Relaxed structures: ZnAl4As4Se

In ZnAl4As4Se, every Se atom was replaced by S or Te. Each began in the structure of ZnAl4As4Se, and the atoms and the lattice relaxed within its symmetry.

ZnAl4As4Se (R3m), relaxed in PBEsol (our DFT code):
{"group": "R3m", "cell": {"a": 4.01, "c": 49.041}, "sites": [["Al", "3a", 0, 0, 0.2016], ["Al", "3a", 0, 0, 0.4015], ["Al", "3a", 0, 0, 0.6018], ["Al", "3a", 0, 0, 0.8014], ["As", "3a", 0, 0, 0.1513], ["As", "3a", 0, 0, 0.5514], ["As", "3a", 0, 0, 0.751], ["As", "3a", 0, 0, 0.9515], ["Se", "3a", 0, 0, 0.3521], ["Zn", "3a", 0, 0, 0.0003]]}

ZnAl4As4Se (R3m), relaxed in r2SCAN (our DFT code):
{"group": "R3m", "cell": {"a": 4.014, "c": 49.146}, "sites": [["Al", "3a", 0, 0, 0.2016], ["Al", "3a", 0, 0, 0.4016], ["Al", "3a", 0, 0, 0.6017], ["Al", "3a", 0, 0, 0.8015], ["As", "3a", 0, 0, 0.1513], ["As", "3a", 0, 0, 0.5513], ["As", "3a", 0, 0, 0.7512], ["As", "3a", 0, 0, 0.9512], ["Se", "3a", 0, 0, 0.3525], ["Zn", "3a", 0, 0, 0.0001]]}

ZnAl4As4Se (R3m), relaxed in SG4 (VASP):
{"group": "R3m", "cell": {"a": 4.005, "c": 48.99}, "sites": [["Al", "3a", 0, 0, 0.2016], ["Al", "3a", 0, 0, 0.4015], ["Al", "3a", 0, 0, 0.6017], ["Al", "3a", 0, 0, 0.8015], ["As", "3a", 0, 0, 0.1513], ["As", "3a", 0, 0, 0.5514], ["As", "3a", 0, 0, 0.7511], ["As", "3a", 0, 0, 0.9514], ["Se", "3a", 0, 0, 0.3522], ["Zn", "3a", 0, 0, 0.0003]]}

ZnAl4As4Se (R3m), relaxed in optB86b-vdW (VASP):
{"group": "R3m", "cell": {"a": 4.037, "c": 49.403}, "sites": [["Al", "3a", 0, 0, 0.1985], ["Al", "3a", 0, 0, 0.3983], ["Al", "3a", 0, 0, 0.5984], ["Al", "3a", 0, 0, 0.7984], ["As", "3a", 0, 0, 0.0488], ["As", "3a", 0, 0, 0.2488], ["As", "3a", 0, 0, 0.4487], ["As", "3a", 0, 0, 0.8487], ["Se", "3a", 0, 0, 0.6476], ["Zn", "3a", 0, 0, 0.9999]]}

ZnAl4As4S (R3m), relaxed in SG4 (VASP):
{"group": "R3m", "cell": {"a": 3.976, "c": 48.407}, "sites": [["Al", "3a", 0, 0, 0.2016], ["Al", "3a", 0, 0, 0.3993], ["Al", "3a", 0, 0, 0.6028], ["Al", "3a", 0, 0, 0.8004], ["As", "3a", 0, 0, 0.1507], ["As", "3a", 0, 0, 0.5519], ["As", "3a", 0, 0, 0.7495], ["As", "3a", 0, 0, 0.953], ["S", "3a", 0, 0, 0.3522], ["Zn", "3a", 0, 0, 0.0025]]}

ZnAl4As4S (R3m), relaxed in optB86b-vdW (VASP):
{"group": "R3m", "cell": {"a": 4.008, "c": 48.801}, "sites": [["Al", "3a", 0, 0, 0.2016], ["Al", "3a", 0, 0, 0.3995], ["Al", "3a", 0, 0, 0.6027], ["Al", "3a", 0, 0, 0.8004], ["As", "3a", 0, 0, 0.1507], ["As", "3a", 0, 0, 0.5518], ["As", "3a", 0, 0, 0.7496], ["As", "3a", 0, 0, 0.9528], ["S", "3a", 0, 0, 0.3525], ["Zn", "3a", 0, 0, 0.0023]]}

ZnAl4As4Te (R3m), relaxed in PBEsol (our DFT code):
{"group": "R3m", "cell": {"a": 4.058, "c": 49.996}, "sites": [["Al", "3a", 0, 0, 0.1969], ["Al", "3a", 0, 0, 0.3999], ["Al", "3a", 0, 0, 0.5952], ["Al", "3a", 0, 0, 0.7984], ["As", "3a", 0, 0, 0.0511], ["As", "3a", 0, 0, 0.2464], ["As", "3a", 0, 0, 0.4494], ["As", "3a", 0, 0, 0.8479], ["Te", "3a", 0, 0, 0.6478], ["Zn", "3a", 0, 0, 0.0032]]}

ZnAl4As4Te (R3m), relaxed in r2SCAN (our DFT code):
{"group": "R3m", "cell": {"a": 4.064, "c": 50.134}, "sites": [["Al", "3a", 0, 0, 0.2016], ["Al", "3a", 0, 0, 0.405], ["Al", "3a", 0, 0, 0.6], ["Al", "3a", 0, 0, 0.8032], ["As", "3a", 0, 0, 0.1522], ["As", "3a", 0, 0, 0.5505], ["As", "3a", 0, 0, 0.7538], ["As", "3a", 0, 0, 0.9487], ["Te", "3a", 0, 0, 0.3524], ["Zn", "3a", 0, 0, 0.9966]]}

ZnAl4As4Te (R3m), relaxed in SG4 (VASP):
{"group": "R3m", "cell": {"a": 4.052, "c": 49.947}, "sites": [["Al", "3a", 0, 0, 0.2016], ["Al", "3a", 0, 0, 0.4049], ["Al", "3a", 0, 0, 0.6], ["Al", "3a", 0, 0, 0.8032], ["As", "3a", 0, 0, 0.1522], ["As", "3a", 0, 0, 0.5506], ["As", "3a", 0, 0, 0.7537], ["As", "3a", 0, 0, 0.9488], ["Te", "3a", 0, 0, 0.3523], ["Zn", "3a", 0, 0, 0.9967]]}

ZnAl4As4Te (R3m), relaxed in optB86b-vdW (VASP):
{"group": "R3m", "cell": {"a": 4.084, "c": 50.388}, "sites": [["Al", "3a", 0, 0, 0.1968], ["Al", "3a", 0, 0, 0.4], ["Al", "3a", 0, 0, 0.5951], ["Al", "3a", 0, 0, 0.7984], ["As", "3a", 0, 0, 0.0513], ["As", "3a", 0, 0, 0.2462], ["As", "3a", 0, 0, 0.4494], ["As", "3a", 0, 0, 0.8478], ["Te", "3a", 0, 0, 0.6476], ["Zn", "3a", 0, 0, 0.0034]]}

ZnAl4As4Te (R3m), held on the lattice of ZnAl4As4Se, relaxed in HSE06 (our DFT code):
{"group": "R3m", "cell": {"a": 4.021, "c": 49.256}, "sites": [["Al", "3a", 0, 0, 0.1967], ["Al", "3a", 0, 0, 0.4001], ["Al", "3a", 0, 0, 0.5948], ["Al", "3a", 0, 0, 0.7984], ["As", "3a", 0, 0, 0.0516], ["As", "3a", 0, 0, 0.2462], ["As", "3a", 0, 0, 0.4497], ["As", "3a", 0, 0, 0.8479], ["Te", "3a", 0, 0, 0.6473], ["Zn", "3a", 0, 0, 0.0033]]}

ZnAl4As4Te (R3m), held on the lattice of ZnAl4As4Se, relaxed in PBEsol (our DFT code):
{"group": "R3m", "cell": {"a": 4.01, "c": 49.041}, "sites": [["Al", "3a", 0, 0, 0.1968], ["Al", "3a", 0, 0, 0.3998], ["Al", "3a", 0, 0, 0.5951], ["Al", "3a", 0, 0, 0.7983], ["As", "3a", 0, 0, 0.0512], ["As", "3a", 0, 0, 0.2465], ["As", "3a", 0, 0, 0.4495], ["As", "3a", 0, 0, 0.848], ["Te", "3a", 0, 0, 0.6479], ["Zn", "3a", 0, 0, 0.0032]]}

ZnAl4As4Te (R3m), held on the lattice of ZnAl4As4Se, relaxed in r2SCAN (our DFT code):
{"group": "R3m", "cell": {"a": 4.014, "c": 49.146}, "sites": [["Al", "3a", 0, 0, 0.1967], ["Al", "3a", 0, 0, 0.3999], ["Al", "3a", 0, 0, 0.5949], ["Al", "3a", 0, 0, 0.7983], ["As", "3a", 0, 0, 0.0514], ["As", "3a", 0, 0, 0.2463], ["As", "3a", 0, 0, 0.4496], ["As", "3a", 0, 0, 0.8479], ["Te", "3a", 0, 0, 0.6476], ["Zn", "3a", 0, 0, 0.0034]]}

ZnAl4As4Te (R3m), held on the lattice of ZnAl4As4Se, relaxed in SG4 (VASP):
{"group": "R3m", "cell": {"a": 4.005, "c": 48.991}, "sites": [["Al", "3a", 0, 0, 0.1967], ["Al", "3a", 0, 0, 0.3999], ["Al", "3a", 0, 0, 0.595], ["Al", "3a", 0, 0, 0.7983], ["As", "3a", 0, 0, 0.0513], ["As", "3a", 0, 0, 0.2464], ["As", "3a", 0, 0, 0.4496], ["As", "3a", 0, 0, 0.848], ["Te", "3a", 0, 0, 0.6477], ["Zn", "3a", 0, 0, 0.0032]]}

ZnAl4As4Te (R3m), held on the lattice of ZnAl4As4Se, relaxed in optB86b-vdW (VASP):
{"group": "R3m", "cell": {"a": 4.037, "c": 49.403}, "sites": [["Al", "3a", 0, 0, 0.1967], ["Al", "3a", 0, 0, 0.3999], ["Al", "3a", 0, 0, 0.595], ["Al", "3a", 0, 0, 0.7983], ["As", "3a", 0, 0, 0.0514], ["As", "3a", 0, 0, 0.2463], ["As", "3a", 0, 0, 0.4495], ["As", "3a", 0, 0, 0.8479], ["Te", "3a", 0, 0, 0.6476], ["Zn", "3a", 0, 0, 0.0033]]}
